Relaxed crystal structures

SrGeO3 (P-1), relaxed in r2SCAN:
{"group": "P-1", "cell": {"a": 8.508, "b": 7.838, "c": 7.539, "alpha": 90.19, "beta": 94.91, "gamma": 103.31}, "sites": [["Sr", "2i", 0.1924, 0.4226, 0.7644], ["Sr", "2i", 0.2033, 0.9325, 0.7722], ["Sr", "2i", 0.4956, 0.2503, 0.4671], ["Ge", "2i", 0.1864, 0.3864, 0.2729], ["Ge", "2i", 0.1887, 0.9539, 0.276], ["Ge", "2i", 0.4018, 0.7215, 0.0606], ["O", "2i", 0.4244, 0.2345, 0.7953], ["O", "2i", 0.3951, 0.7228, 0.8304], ["O", "2i", 0.3044, 0.4629, 0.4693], ["O", "2i", 0.3053, 0.9397, 0.4733], ["O", "2i", 0.0184, 0.6339, 0.7344], ["O", "2i", 0.0167, 0.1298, 0.7341], ["O", "2i", 0.2723, 0.5093, 0.0916], ["O", "2i", 0.2747, 0.8715, 0.0961], ["O", "2i", 0.2333, 0.1811, 0.2256]]}

SrGeO3 (P-1), relaxed in HSE06:
{"group": "P-1", "cell": {"a": 8.53, "b": 7.839, "c": 7.556, "alpha": 90.18, "beta": 95.24, "gamma": 103.35}, "sites": [["Sr", "2i", 0.192, 0.4232, 0.7629], ["Sr", "2i", 0.2043, 0.9323, 0.7697], ["Sr", "2i", 0.4961, 0.2504, 0.4665], ["Ge", "2i", 0.1858, 0.3864, 0.2731], ["Ge", "2i", 0.1875, 0.9539, 0.2745], ["Ge", "2i", 0.3985, 0.7213, 0.0612], ["O", "2i", 0.4283, 0.2344, 0.7944], ["O", "2i", 0.3932, 0.7221, 0.8319], ["O", "2i", 0.3041, 0.4628, 0.4691], ["O", "2i", 0.3043, 0.9389, 0.4713], ["O", "2i", 0.0182, 0.6343, 0.7323], ["O", "2i", 0.0174, 0.1291, 0.7355], ["O", "2i", 0.2692, 0.5095, 0.0921], ["O", "2i", 0.2718, 0.8711, 0.0951], ["O", "2i", 0.2328, 0.1813, 0.2279]]}
